Relaxed structures: Pca21 PtGeSe(010) on I-42m Cu2HgSiTe4(001)

1 cell of PtGeSe(010) on 1 of Cu2HgSiTe4(001), with [100] along [100]; the film is strained by +1.8% and +1.4% in the plane and −0.8% along its normal. The learned potential PET-MAD placed the film on the substrate, for up to three pairs of terminations. DFT then relaxed up to 6 Å on each side of the interface, with the rest of the substrate held and the rest of the film rigid, and the same atoms of each slab alone.

The strained slab of Pca21 PtGeSe(010) alone (16 Ge, 16 Pt and 16 Se atoms), relaxed in r2SCAN+rVV10:
48
Lattice="6.1213 0 0 0 6.1213 0 0 0 35.84" pbc="T T F"
Se 5.366 1.215 6.651
Se 0.845 4.276 6.652
Pt 1.569 2.004 7.495
Pt 4.643 5.065 7.495
Ge 3.913 2.732 8
Ge 2.299 5.793 8
Ge 0.819 2.844 9.649
Ge 5.393 5.904 9.65
Pt 4.673 2.057 10.279
Pt 1.539 5.116 10.281
Se 2.297 1.361 11.011
Se 3.915 4.421 11.011
Se 5.356 1.346 12.71
Se 0.863 4.4 12.715
Pt 1.628 2.028 13.448
Pt 4.575 5.083 13.447
Ge 3.905 2.77 14.13
Ge 2.296 5.84 14.136
Ge 0.846 2.772 15.669
Ge 5.358 5.84 15.666
Pt 4.689 2.03 16.352
Pt 1.515 5.082 16.355
Se 2.294 1.342 17.089
Se 3.922 4.402 17.087
Se 5.356 1.346 18.752
Se 0.863 4.4 18.757
Pt 1.628 2.028 19.489
Pt 4.575 5.083 19.489
Ge 3.905 2.77 20.172
Ge 2.296 5.84 20.177
Ge 0.846 2.772 21.71
Ge 5.358 5.84 21.707
Pt 4.689 2.03 22.393
Pt 1.515 5.082 22.396
Se 2.294 1.342 23.13
Se 3.922 4.402 23.128
Se 5.365 1.359 24.813
Se 0.847 4.417 24.816
Pt 1.618 2.064 25.533
Pt 4.596 5.125 25.532
Ge 3.889 2.837 26.16
Ge 2.322 5.896 26.163
Ge 0.858 2.783 27.827
Ge 5.352 5.847 27.829
Pt 4.633 2.063 28.33
Pt 1.577 5.119 28.332
Se 2.309 1.298 29.169
Se 3.9 4.362 29.169
